Relaxed structures: KVHFCl2

In KVHFCl2, every Cl atom was replaced by Br or I. Each began in the structure of KVHFCl2, and the atoms and the lattice relaxed within its symmetry.

KVHFBr2 (Pmmm), held on the lattice of KVHFCl2, spin-polarized, relaxed in PBEsol (GPAW):
{"group": "Pmmm", "cell": {"a": 3.648, "b": 3.83, "c": 8.064}, "sites": [["Br", "2t", 0.5, 0.5, 0.2006], ["F", "1d", 0.5, 0, 0.5], ["H", "1g", 0, 0.5, 0.5], ["K", "1a", 0, 0, 0], ["V", "1h", 0.5, 0.5, 0.5]]}
